Relaxed structures from a DFT study of the reaction SiCl4(g) + H* → SiCl3* + HCl(g) (exchange with a surface group; the two bonds swap partners) at a surface Si atom that is rebonded to a step on H-covered Si(001)-2×1 with rebonded SB steps

They can include metastable forms and reference structures, such as a clean host or a free molecule. Learned potentials proposed many of the starting structures, and made any amorphous part.

A slab (Cl4H92Si205), relaxed in r2SCAN+rVV10 with the first 128 atoms held:
301
Lattice="15.3748 0 0 0 30.7495 0 0 0 27.5" pbc="T T F"
H 1.922 0.789 6
H 5.766 0.789 6
H 9.609 0.789 6
H 13.453 0.789 6
H 1.922 3.055 6
H 5.766 3.055 6
H 9.609 3.055 6
H 13.453 3.055 6
H 1.922 4.633 6
H 5.766 4.633 6
H 9.609 4.633 6
H 13.453 4.633 6
H 1.922 6.899 6
H 5.766 6.899 6
H 9.609 6.899 6
H 13.453 6.899 6
H 1.922 8.476 6
H 5.766 8.476 6
H 9.609 8.476 6
H 13.453 8.476 6
H 1.922 10.742 6
H 5.766 10.742 6
H 9.609 10.742 6
H 13.453 10.742 6
H 1.922 12.32 6
H 5.766 12.32 6
H 9.609 12.32 6
H 13.453 12.32 6
H 1.922 14.586 6
H 5.766 14.586 6
H 9.609 14.586 6
H 13.453 14.586 6
H 1.922 16.164 6
H 5.766 16.164 6
H 9.609 16.164 6
H 13.453 16.164 6
H 1.922 18.43 6
H 5.766 18.43 6
H 9.609 18.43 6
H 13.453 18.43 6
H 1.922 20.007 6
H 5.766 20.007 6
H 9.609 20.007 6
H 13.453 20.007 6
H 1.922 22.273 6
H 5.766 22.273 6
H 9.609 22.273 6
H 13.453 22.273 6
H 1.922 23.851 6
H 5.766 23.851 6
H 9.609 23.851 6
H 13.453 23.851 6
H 1.922 26.117 6
H 5.766 26.117 6
H 9.609 26.117 6
H 13.453 26.117 6
H 1.922 27.695 6
H 5.766 27.695 6
H 9.609 27.695 6
H 13.453 27.695 6
H 1.922 29.961 6
H 5.766 29.961 6
H 9.609 29.961 6
H 13.453 29.961 6
Si 1.922 1.922 6.968
Si 5.766 1.922 6.968
Si 9.609 1.922 6.968
Si 13.453 1.922 6.968
Si 1.922 5.766 6.968
Si 5.766 5.766 6.968
Si 9.609 5.766 6.968
Si 13.453 5.766 6.968
Si 1.922 9.609 6.968
Si 5.766 9.609 6.968
Si 9.609 9.609 6.968
Si 13.453 9.609 6.968
Si 1.922 13.453 6.968
Si 5.766 13.453 6.968
Si 9.609 13.453 6.968
Si 13.453 13.453 6.968
Si 1.922 17.297 6.968
Si 5.766 17.297 6.968
Si 9.609 17.297 6.968
Si 13.453 17.297 6.968
Si 1.922 21.14 6.968
Si 5.766 21.14 6.968
Si 9.609 21.14 6.968
Si 13.453 21.14 6.968
Si 1.922 24.984 6.968
Si 5.766 24.984 6.968
Si 9.609 24.984 6.968
Si 13.453 24.984 6.968
Si 1.922 28.828 6.968
Si 5.766 28.828 6.968
Si 9.609 28.828 6.968
Si 13.453 28.828 6.968
Si 0 1.922 8.327
Si 3.844 1.922 8.327
Si 7.687 1.922 8.327
Si 11.531 1.922 8.327
Si 0 5.766 8.327
Si 3.844 5.766 8.327
Si 7.687 5.766 8.327
Si 11.531 5.766 8.327
Si 0 9.609 8.327
Si 3.844 9.609 8.327
Si 7.687 9.609 8.327
Si 11.531 9.609 8.327
Si 0 13.453 8.327
Si 3.844 13.453 8.327
Si 7.687 13.453 8.327
Si 11.531 13.453 8.327
Si 0 17.297 8.327
Si 3.844 17.297 8.327
Si 7.687 17.297 8.327
Si 11.531 17.297 8.327
Si 0 21.14 8.327
Si 3.844 21.14 8.327
Si 7.687 21.14 8.327
Si 11.531 21.14 8.327
Si 0 24.984 8.327
Si 3.844 24.984 8.327
Si 7.687 24.984 8.327
Si 11.531 24.984 8.327
Si 0 28.828 8.327
Si 3.844 28.828 8.327
Si 7.687 28.828 8.327
Si 11.531 28.828 8.327
Si 0 3.844 9.63
Si 3.843 3.844 9.63
Si 7.688 3.844 9.63
Si 11.531 3.844 9.63
Si 3.862 11.527 9.615
Si 7.668 11.527 9.616
Si 11.551 11.526 9.615
Si 15.354 11.527 9.616
Si 3.863 26.91 9.615
Si 7.668 26.911 9.615
Si 11.551 26.911 9.615
Si 15.355 26.911 9.615
Si 3.869 15.38 9.669
Si 7.662 15.38 9.669
Si 11.556 15.38 9.669
Si 15.35 15.38 9.669
Si 3.876 19.218 9.71
Si 7.655 19.218 9.71
Si 11.565 19.219 9.71
Si 15.342 19.218 9.711
Si 3.869 23.056 9.669
Si 7.663 23.057 9.669
Si 11.556 23.056 9.669
Si 15.35 23.056 9.669
Si 3.845 7.717 9.794
Si 7.685 7.718 9.794
Si 11.533 7.717 9.794
Si 15.372 7.718 9.794
Si 3.846 30.719 9.795
Si 7.686 30.719 9.794
Si 11.533 30.719 9.794
Si 15.373 30.719 9.794
Si 1.922 3.844 10.944
Si 5.766 3.844 10.944
Si 9.609 3.844 10.944
Si 13.453 3.844 10.944
Si 1.921 11.497 10.869
Si 9.61 11.498 10.868
Si 1.922 26.94 10.869
Si 9.609 26.94 10.869
Si 5.764 11.58 10.957
Si 13.452 11.58 10.959
Si 1.922 15.38 10.953
Si 9.61 15.381 10.952
Si 1.922 19.218 11.006
Si 9.61 19.219 11.005
Si 1.922 23.056 10.953
Si 9.609 23.056 10.953
Si 5.766 26.857 10.958
Si 13.453 26.857 10.958
Si 5.765 15.427 11.074
Si 13.453 15.427 11.074
Si 5.765 23.009 11.073
Si 13.453 23.009 11.073
Si 1.921 7.758 11.234
Si 5.765 7.777 11.243
Si 9.61 7.757 11.232
Si 13.452 7.778 11.245
Si 5.765 19.219 11.173
Si 13.453 19.218 11.175
Si 1.922 30.679 11.234
Si 5.766 30.659 11.245
Si 9.609 30.679 11.234
Si 13.453 30.659 11.245
Si 1.921 13.394 12.162
Si 9.61 13.394 12.161
Si 1.922 25.043 12.161
Si 9.609 25.043 12.161
Si 5.766 13.469 12.34
Si 13.451 13.47 12.341
Si 1.922 17.268 12.304
Si 9.61 17.27 12.302
Si 1.922 21.167 12.304
Si 9.609 21.168 12.303
Si 5.766 24.967 12.338
Si 13.453 24.966 12.338
Si 1.922 2.01 12.428
Si 5.766 2.003 12.426
Si 9.609 2.01 12.429
Si 13.453 2.003 12.426
Si 1.922 5.678 12.428
Si 5.765 5.684 12.426
Si 9.609 5.678 12.428
Si 13.453 5.684 12.426
Si 1.922 9.848 12.525
Si 9.61 9.847 12.522
Si 1.922 28.588 12.525
Si 9.609 28.588 12.525
Si 5.764 9.878 12.555
Si 13.451 9.879 12.561
Si 5.766 17.273 12.555
Si 13.453 17.272 12.557
Si 5.766 21.164 12.556
Si 13.453 21.164 12.556
Si 5.766 28.558 12.559
Si 13.453 28.557 12.559
Si -0.002 2.638 13.641
Si 3.845 2.638 13.641
Si 7.686 2.639 13.642
Si 11.533 2.638 13.641
Si 3.845 5.049 13.641
Si 7.686 5.05 13.641
Si 11.532 5.049 13.641
Si 15.373 5.049 13.641
Si 0.062 13.133 13.568
Si 3.781 13.131 13.568
Si 7.752 13.133 13.566
Si 11.467 13.133 13.571
Si 0.063 25.303 13.567
Si 3.781 25.303 13.567
Si 7.75 25.304 13.567
Si 11.469 25.303 13.567
Si 0.023 10.634 13.737
Si 3.82 10.632 13.737
Si 7.71 10.634 13.724
Si 11.505 10.634 13.738
Si 0.024 27.802 13.736
Si 3.82 27.802 13.736
Si 7.711 27.802 13.736
Si 11.507 27.802 13.736
Si 0.116 17.18 13.804
Si 3.729 17.18 13.804
Si 7.803 17.183 13.8
Si 11.415 17.18 13.805
Si 0.116 21.256 13.804
Si 3.728 21.256 13.804
Si 7.803 21.257 13.803
Si 11.415 21.256 13.804
Si 0.712 15.066 14.901
Si 3.133 15.066 14.901
Si 8.394 15.071 14.897
Si 10.815 15.068 14.903
Si 0.712 23.369 14.9
Si 3.132 23.369 14.9
Si 8.399 23.37 14.9
Si 10.819 23.369 14.9
H -0.001 2.112 15.039
H 3.845 2.112 15.039
H 7.686 2.113 15.039
H 11.532 2.112 15.039
H -0.001 5.575 15.039
H 3.844 5.576 15.039
H 7.686 5.577 15.039
H 11.532 5.575 15.039
Si 0.715 19.218 14.98
Si 3.13 19.218 14.98
Si 8.401 19.219 14.979
Si 10.816 19.218 14.98
H 0.04 10.143 15.146
H 3.803 10.14 15.147
H 7.723 10.125 15.126
H 11.488 10.141 15.148
H 0.039 28.293 15.146
H 3.804 28.293 15.145
H 7.727 28.293 15.146
H 11.492 28.293 15.145
H 0.228 15.067 16.315
H 3.62 15.065 16.314
H 7.903 15.082 16.308
H 11.298 15.067 16.317
H 0.226 23.369 16.313
H 3.617 23.369 16.313
H 7.914 23.369 16.312
H 11.304 23.369 16.313
H 0.221 19.218 16.39
H 3.623 19.218 16.39
H 7.907 19.218 16.389
H 11.309 19.219 16.39
Cl 5.919 12.428 16.761
Cl 9.215 12.13 17.119
Si 7.408 11.742 17.953
Cl 7.201 9.748 18.201
Cl 7.296 12.668 19.745

A slab (Cl4H92Si205), relaxed in r2SCAN+rVV10 with the first 128 atoms held:
301
Lattice="15.3748 0 0 0 30.7495 0 0 0 27.5" pbc="T T F"
H 1.922 0.789 6
H 5.766 0.789 6
H 9.609 0.789 6
H 13.453 0.789 6
H 1.922 3.055 6
H 5.766 3.055 6
H 9.609 3.055 6
H 13.453 3.055 6
H 1.922 4.633 6
H 5.766 4.633 6
H 9.609 4.633 6
H 13.453 4.633 6
H 1.922 6.899 6
H 5.766 6.899 6
H 9.609 6.899 6
H 13.453 6.899 6
H 1.922 8.476 6
H 5.766 8.476 6
H 9.609 8.476 6
H 13.453 8.476 6
H 1.922 10.742 6
H 5.766 10.742 6
H 9.609 10.742 6
H 13.453 10.742 6
H 1.922 12.32 6
H 5.766 12.32 6
H 9.609 12.32 6
H 13.453 12.32 6
H 1.922 14.586 6
H 5.766 14.586 6
H 9.609 14.586 6
H 13.453 14.586 6
H 1.922 16.164 6
H 5.766 16.164 6
H 9.609 16.164 6
H 13.453 16.164 6
H 1.922 18.43 6
H 5.766 18.43 6
H 9.609 18.43 6
H 13.453 18.43 6
H 1.922 20.007 6
H 5.766 20.007 6
H 9.609 20.007 6
H 13.453 20.007 6
H 1.922 22.273 6
H 5.766 22.273 6
H 9.609 22.273 6
H 13.453 22.273 6
H 1.922 23.851 6
H 5.766 23.851 6
H 9.609 23.851 6
H 13.453 23.851 6
H 1.922 26.117 6
H 5.766 26.117 6
H 9.609 26.117 6
H 13.453 26.117 6
H 1.922 27.695 6
H 5.766 27.695 6
H 9.609 27.695 6
H 13.453 27.695 6
H 1.922 29.961 6
H 5.766 29.961 6
H 9.609 29.961 6
H 13.453 29.961 6
Si 1.922 1.922 6.968
Si 5.766 1.922 6.968
Si 9.609 1.922 6.968
Si 13.453 1.922 6.968
Si 1.922 5.766 6.968
Si 5.766 5.766 6.968
Si 9.609 5.766 6.968
Si 13.453 5.766 6.968
Si 1.922 9.609 6.968
Si 5.766 9.609 6.968
Si 9.609 9.609 6.968
Si 13.453 9.609 6.968
Si 1.922 13.453 6.968
Si 5.766 13.453 6.968
Si 9.609 13.453 6.968
Si 13.453 13.453 6.968
Si 1.922 17.297 6.968
Si 5.766 17.297 6.968
Si 9.609 17.297 6.968
Si 13.453 17.297 6.968
Si 1.922 21.14 6.968
Si 5.766 21.14 6.968
Si 9.609 21.14 6.968
Si 13.453 21.14 6.968
Si 1.922 24.984 6.968
Si 5.766 24.984 6.968
Si 9.609 24.984 6.968
Si 13.453 24.984 6.968
Si 1.922 28.828 6.968
Si 5.766 28.828 6.968
Si 9.609 28.828 6.968
Si 13.453 28.828 6.968
Si 0 1.922 8.327
Si 3.844 1.922 8.327
Si 7.687 1.922 8.327
Si 11.531 1.922 8.327
Si 0 5.766 8.327
Si 3.844 5.766 8.327
Si 7.687 5.766 8.327
Si 11.531 5.766 8.327
Si 0 9.609 8.327
Si 3.844 9.609 8.327
Si 7.687 9.609 8.327
Si 11.531 9.609 8.327
Si 0 13.453 8.327
Si 3.844 13.453 8.327
Si 7.687 13.453 8.327
Si 11.531 13.453 8.327
Si 0 17.297 8.327
Si 3.844 17.297 8.327
Si 7.687 17.297 8.327
Si 11.531 17.297 8.327
Si 0 21.14 8.327
Si 3.844 21.14 8.327
Si 7.687 21.14 8.327
Si 11.531 21.14 8.327
Si 0 24.984 8.327
Si 3.844 24.984 8.327
Si 7.687 24.984 8.327
Si 11.531 24.984 8.327
Si 0 28.828 8.327
Si 3.844 28.828 8.327
Si 7.687 28.828 8.327
Si 11.531 28.828 8.327
Si 0 3.844 9.63
Si 3.843 3.844 9.63
Si 7.688 3.844 9.63
Si 11.531 3.844 9.63
Si 3.862 11.527 9.615
Si 7.668 11.526 9.616
Si 11.551 11.526 9.616
Si 15.354 11.527 9.616
Si 3.863 26.911 9.616
Si 7.668 26.911 9.616
Si 11.551 26.911 9.616
Si 15.355 26.911 9.616
Si 3.869 15.38 9.669
Si 7.663 15.38 9.669
Si 11.557 15.38 9.669
Si 15.35 15.38 9.669
Si 3.876 19.219 9.71
Si 7.655 19.219 9.71
Si 11.565 19.219 9.71
Si 15.342 19.218 9.711
Si 3.869 23.056 9.669
Si 7.663 23.057 9.669
Si 11.556 23.057 9.669
Si 15.35 23.056 9.669
Si 3.845 7.717 9.794
Si 7.685 7.718 9.794
Si 11.533 7.718 9.794
Si 15.372 7.718 9.795
Si 3.846 30.719 9.794
Si 7.685 30.719 9.794
Si 11.533 30.719 9.794
Si 15.373 30.719 9.794
Si 1.922 3.844 10.944
Si 5.765 3.843 10.944
Si 9.609 3.844 10.944
Si 13.453 3.844 10.944
Si 1.921 11.497 10.869
Si 9.61 11.497 10.869
Si 1.922 26.94 10.869
Si 9.609 26.94 10.869
Si 5.764 11.58 10.956
Si 13.452 11.58 10.959
Si 1.922 15.38 10.954
Si 9.61 15.381 10.953
Si 1.922 19.218 11.007
Si 9.61 19.219 11.005
Si 1.922 23.056 10.953
Si 9.609 23.056 10.953
Si 5.766 26.857 10.958
Si 13.453 26.857 10.958
Si 5.765 15.428 11.073
Si 13.453 15.427 11.074
Si 5.766 23.009 11.073
Si 13.453 23.009 11.073
Si 1.921 7.758 11.234
Si 5.764 7.777 11.243
Si 9.61 7.757 11.233
Si 13.453 7.778 11.245
Si 5.765 19.219 11.173
Si 13.453 19.218 11.174
Si 1.922 30.679 11.234
Si 5.766 30.659 11.245
Si 9.609 30.679 11.234
Si 13.453 30.659 11.245
Si 1.922 13.393 12.163
Si 9.61 13.394 12.161
Si 1.922 25.043 12.161
Si 9.609 25.043 12.161
Si 5.766 13.47 12.338
Si 13.452 13.47 12.341
Si 1.923 17.268 12.305
Si 9.611 17.271 12.302
Si 1.922 21.167 12.304
Si 9.61 21.168 12.303
Si 5.766 24.967 12.338
Si 13.453 24.966 12.338
Si 1.922 2.01 12.428
Si 5.766 2.003 12.426
Si 9.609 2.01 12.428
Si 13.453 2.003 12.426
Si 1.922 5.678 12.428
Si 5.765 5.684 12.426
Si 9.609 5.678 12.428
Si 13.453 5.684 12.426
Si 1.921 9.849 12.525
Si 9.609 9.847 12.524
Si 1.922 28.588 12.525
Si 9.609 28.588 12.525
Si 5.763 9.877 12.555
Si 13.452 9.88 12.561
Si 5.766 17.273 12.554
Si 13.453 17.272 12.556
Si 5.766 21.165 12.555
Si 13.453 21.164 12.556
Si 5.766 28.557 12.559
Si 13.453 28.557 12.559
Si 3.845 2.638 13.641
Si 7.686 2.639 13.641
Si 11.533 2.638 13.642
Si 15.373 2.638 13.641
Si 3.845 5.049 13.641
Si 7.686 5.05 13.641
Si 11.533 5.049 13.641
Si 15.373 5.049 13.641
Si 0.063 13.133 13.569
Si 3.782 13.132 13.568
Si 7.751 13.135 13.564
Si 11.467 13.135 13.571
Si 0.063 25.303 13.567
Si 3.781 25.303 13.567
Si 7.75 25.303 13.567
Si 11.469 25.303 13.567
Si 0.024 10.634 13.737
Si 3.819 10.633 13.737
Si 7.709 10.633 13.726
Si 11.506 10.634 13.739
Si 0.024 27.802 13.736
Si 3.82 27.802 13.736
Si 7.711 27.802 13.736
Si 11.507 27.802 13.736
Si 0.116 17.18 13.805
Si 3.73 17.18 13.804
Si 7.803 17.184 13.8
Si 11.416 17.182 13.804
Si 0.116 21.256 13.804
Si 3.729 21.256 13.804
Si 7.803 21.257 13.803
Si 11.416 21.257 13.804
Si 0.713 15.067 14.902
Si 3.134 15.066 14.902
Si 8.395 15.073 14.895
Si 10.816 15.072 14.901
Si 0.712 23.369 14.9
Si 3.132 23.369 14.9
Si 8.399 23.37 14.9
Si 10.82 23.37 14.9
H -0.001 2.112 15.039
H 3.844 2.112 15.039
H 7.687 2.113 15.039
H 11.532 2.112 15.039
H -0.001 5.575 15.039
H 3.845 5.575 15.039
H 7.686 5.576 15.039
H 11.531 5.576 15.039
Si 0.715 19.218 14.981
Si 3.13 19.218 14.981
Si 8.402 19.22 14.979
Si 10.816 19.219 14.981
H 0.04 10.143 15.146
H 3.798 10.139 15.145
H 7.72 10.125 15.13
H 11.491 10.14 15.148
H 0.04 28.293 15.146
H 3.804 28.293 15.146
H 7.727 28.293 15.146
H 11.492 28.293 15.146
H 0.23 15.067 16.316
H 3.622 15.063 16.315
H 7.908 15.082 16.308
H 11.296 15.069 16.317
H 0.228 23.369 16.314
H 3.617 23.369 16.314
H 7.915 23.369 16.313
H 11.304 23.37 16.314
H 0.222 19.219 16.391
H 3.623 19.219 16.391
H 7.907 19.218 16.389
H 11.309 19.22 16.391
Cl 6.018 12.403 16.791
Cl 9.338 12.143 16.963
Si 7.589 11.85 17.945
Cl 7.414 9.892 18.409
Cl 7.589 12.963 19.629

A slab (Cl3H91Si205), relaxed in r2SCAN+rVV10 with the first 128 atoms held:
299
Lattice="15.3748 0 0 0 30.7495 0 0 0 27.5" pbc="T T F"
H 1.922 0.789 6
H 5.766 0.789 6
H 9.609 0.789 6
H 13.453 0.789 6
H 1.922 3.055 6
H 5.766 3.055 6
H 9.609 3.055 6
H 13.453 3.055 6
H 1.922 4.633 6
H 5.766 4.633 6
H 9.609 4.633 6
H 13.453 4.633 6
H 1.922 6.899 6
H 5.766 6.899 6
H 9.609 6.899 6
H 13.453 6.899 6
H 1.922 8.476 6
H 5.766 8.476 6
H 9.609 8.476 6
H 13.453 8.476 6
H 1.922 10.742 6
H 5.766 10.742 6
H 9.609 10.742 6
H 13.453 10.742 6
H 1.922 12.32 6
H 5.766 12.32 6
H 9.609 12.32 6
H 13.453 12.32 6
H 1.922 14.586 6
H 5.766 14.586 6
H 9.609 14.586 6
H 13.453 14.586 6
H 1.922 16.164 6
H 5.766 16.164 6
H 9.609 16.164 6
H 13.453 16.164 6
H 1.922 18.43 6
H 5.766 18.43 6
H 9.609 18.43 6
H 13.453 18.43 6
H 1.922 20.007 6
H 5.766 20.007 6
H 9.609 20.007 6
H 13.453 20.007 6
H 1.922 22.273 6
H 5.766 22.273 6
H 9.609 22.273 6
H 13.453 22.273 6
H 1.922 23.851 6
H 5.766 23.851 6
H 9.609 23.851 6
H 13.453 23.851 6
H 1.922 26.117 6
H 5.766 26.117 6
H 9.609 26.117 6
H 13.453 26.117 6
H 1.922 27.695 6
H 5.766 27.695 6
H 9.609 27.695 6
H 13.453 27.695 6
H 1.922 29.961 6
H 5.766 29.961 6
H 9.609 29.961 6
H 13.453 29.961 6
Si 1.922 1.922 6.968
Si 5.766 1.922 6.968
Si 9.609 1.922 6.968
Si 13.453 1.922 6.968
Si 1.922 5.766 6.968
Si 5.766 5.766 6.968
Si 9.609 5.766 6.968
Si 13.453 5.766 6.968
Si 1.922 9.609 6.968
Si 5.766 9.609 6.968
Si 9.609 9.609 6.968
Si 13.453 9.609 6.968
Si 1.922 13.453 6.968
Si 5.766 13.453 6.968
Si 9.609 13.453 6.968
Si 13.453 13.453 6.968
Si 1.922 17.297 6.968
Si 5.766 17.297 6.968
Si 9.609 17.297 6.968
Si 13.453 17.297 6.968
Si 1.922 21.14 6.968
Si 5.766 21.14 6.968
Si 9.609 21.14 6.968
Si 13.453 21.14 6.968
Si 1.922 24.984 6.968
Si 5.766 24.984 6.968
Si 9.609 24.984 6.968
Si 13.453 24.984 6.968
Si 1.922 28.828 6.968
Si 5.766 28.828 6.968
Si 9.609 28.828 6.968
Si 13.453 28.828 6.968
Si 0 1.922 8.327
Si 3.844 1.922 8.327
Si 7.687 1.922 8.327
Si 11.531 1.922 8.327
Si 0 5.766 8.327
Si 3.844 5.766 8.327
Si 7.687 5.766 8.327
Si 11.531 5.766 8.327
Si 0 9.609 8.327
Si 3.844 9.609 8.327
Si 7.687 9.609 8.327
Si 11.531 9.609 8.327
Si 0 13.453 8.327
Si 3.844 13.453 8.327
Si 7.687 13.453 8.327
Si 11.531 13.453 8.327
Si 0 17.297 8.327
Si 3.844 17.297 8.327
Si 7.687 17.297 8.327
Si 11.531 17.297 8.327
Si 0 21.14 8.327
Si 3.844 21.14 8.327
Si 7.687 21.14 8.327
Si 11.531 21.14 8.327
Si 0 24.984 8.327
Si 3.844 24.984 8.327
Si 7.687 24.984 8.327
Si 11.531 24.984 8.327
Si 0 28.828 8.327
Si 3.844 28.828 8.327
Si 7.687 28.828 8.327
Si 11.531 28.828 8.327
Si -0.001 3.844 9.63
Si 3.843 3.844 9.63
Si 7.688 3.844 9.631
Si 11.529 3.844 9.631
Si 3.865 11.525 9.616
Si 7.668 11.525 9.618
Si 11.557 11.528 9.612
Si 15.357 11.528 9.613
Si 3.863 26.911 9.616
Si 7.668 26.91 9.616
Si 11.551 26.911 9.616
Si 15.355 26.911 9.616
Si 3.866 15.381 9.667
Si 7.663 15.38 9.669
Si 11.558 15.381 9.667
Si 15.35 15.38 9.669
Si 3.877 19.218 9.711
Si 7.655 19.218 9.711
Si 11.564 19.218 9.711
Si 15.342 19.218 9.711
Si 3.869 23.056 9.669
Si 7.663 23.056 9.669
Si 11.556 23.057 9.669
Si 15.35 23.057 9.669
Si 3.845 7.718 9.795
Si 7.686 7.718 9.796
Si 11.532 7.717 9.796
Si 15.373 7.717 9.793
Si 3.845 30.718 9.794
Si 7.685 30.719 9.794
Si 11.533 30.718 9.794
Si 15.372 30.719 9.794
Si 1.921 3.843 10.944
Si 5.764 3.841 10.944
Si 9.608 3.847 10.948
Si 13.451 3.844 10.945
Si 1.922 11.499 10.866
Si 9.616 11.503 10.863
Si 1.922 26.94 10.869
Si 9.609 26.94 10.869
Si 5.766 11.575 10.965
Si 13.457 11.583 10.955
Si 1.921 15.381 10.953
Si 9.612 15.386 10.951
Si 1.922 19.219 11.006
Si 9.61 19.219 11.007
Si 1.922 23.056 10.953
Si 9.609 23.056 10.953
Si 5.765 26.856 10.957
Si 13.453 26.857 10.958
Si 5.763 15.431 11.069
Si 13.453 15.429 11.074
Si 5.766 23.009 11.073
Si 13.453 23.009 11.073
Si 1.921 7.756 11.233
Si 5.766 7.769 11.247
Si 9.608 7.753 11.238
Si 13.454 7.775 11.243
Si 5.766 19.218 11.175
Si 13.453 19.218 11.175
Si 1.921 30.679 11.234
Si 5.764 30.657 11.243
Si 9.61 30.679 11.233
Si 13.453 30.66 11.245
Si 1.921 13.394 12.161
Si 9.619 13.398 12.157
Si 1.922 25.043 12.161
Si 9.609 25.043 12.161
Si 5.755 13.474 12.332
Si 13.452 13.471 12.338
Si 1.921 17.269 12.304
Si 9.61 17.27 12.306
Si 1.922 21.168 12.304
Si 9.609 21.168 12.304
Si 5.765 24.966 12.338
Si 13.453 24.967 12.338
Si 1.921 2.009 12.428
Si 5.763 1.999 12.424
Si 9.61 2.008 12.427
Si 13.451 2.004 12.427
Si 1.921 5.676 12.43
Si 5.765 5.677 12.431
Si 9.605 5.677 12.441
Si 13.451 5.684 12.428
Si 1.919 9.849 12.517
Si 9.626 9.853 12.514
Si 13.457 9.878 12.549
Si 1.922 28.588 12.525
Si 9.609 28.588 12.525
Si 5.751 9.867 12.57
Si 5.765 17.272 12.557
Si 13.452 17.272 12.557
Si 5.766 21.164 12.556
Si 13.453 21.165 12.556
Si 5.765 28.556 12.559
Si 13.453 28.558 12.559
Si 7.746 13.162 13.546
Si 3.844 2.636 13.641
Si 7.684 2.628 13.637
Si 11.531 2.639 13.643
Si 15.372 2.638 13.642
Si 3.843 5.047 13.644
Si 7.681 5.036 13.649
Si 15.372 5.049 13.643
Si 11.532 5.051 13.648
Si 0.062 13.133 13.567
Si 3.778 13.133 13.571
Si 11.471 13.13 13.573
Si 0.062 25.303 13.567
Si 3.781 25.303 13.567
Si 7.75 25.303 13.567
Si 11.469 25.303 13.567
Si 0.023 10.634 13.732
Si 3.805 10.635 13.743
Si 11.522 10.633 13.736
Si 7.715 10.67 13.688
Si 0.024 27.802 13.736
Si 3.82 27.801 13.737
Si 7.711 27.802 13.736
Si 11.507 27.802 13.736
Si 0.115 17.18 13.804
Si 3.727 17.18 13.804
Si 7.803 17.181 13.806
Si 11.415 17.178 13.808
Si 0.115 21.256 13.804
Si 3.728 21.256 13.803
Si 7.803 21.257 13.804
Si 11.416 21.256 13.804
Si 0.71 15.066 14.901
Si 3.131 15.068 14.903
Si 8.399 15.069 14.907
Si 10.82 15.062 14.907
Si 0.711 23.369 14.9
Si 3.132 23.369 14.9
Si 8.399 23.37 14.901
Si 10.82 23.369 14.901
H -0.002 2.111 15.039
H 3.844 2.108 15.038
H 7.684 2.1 15.034
H 11.531 2.11 15.04
H -0.001 5.575 15.04
H 3.843 5.573 15.041
H 11.535 5.575 15.046
Si 0.714 19.218 14.981
Si 3.129 19.219 14.981
Si 8.402 19.219 14.981
Si 10.816 19.218 14.981
H 7.668 5.537 15.053
H 0.039 10.139 15.14
H 3.756 10.139 15.146
H 11.527 10.127 15.137
H 0.04 28.293 15.146
H 3.804 28.293 15.146
H 7.727 28.293 15.145
H 11.491 28.293 15.146
Si 7.991 10.029 15.904
Cl 8.91 8.196 16.038
H 0.224 15.066 16.314
H 3.616 15.067 16.315
H 7.904 15.054 16.315
H 11.304 15.062 16.319
H 0.227 23.369 16.314
H 3.616 23.369 16.314
H 7.914 23.369 16.314
H 11.304 23.369 16.314
H 0.221 19.218 16.39
H 3.623 19.218 16.39
H 7.908 19.219 16.391
H 11.309 19.219 16.392
Cl 9.198 11.401 16.849
Cl 6.246 9.927 16.97
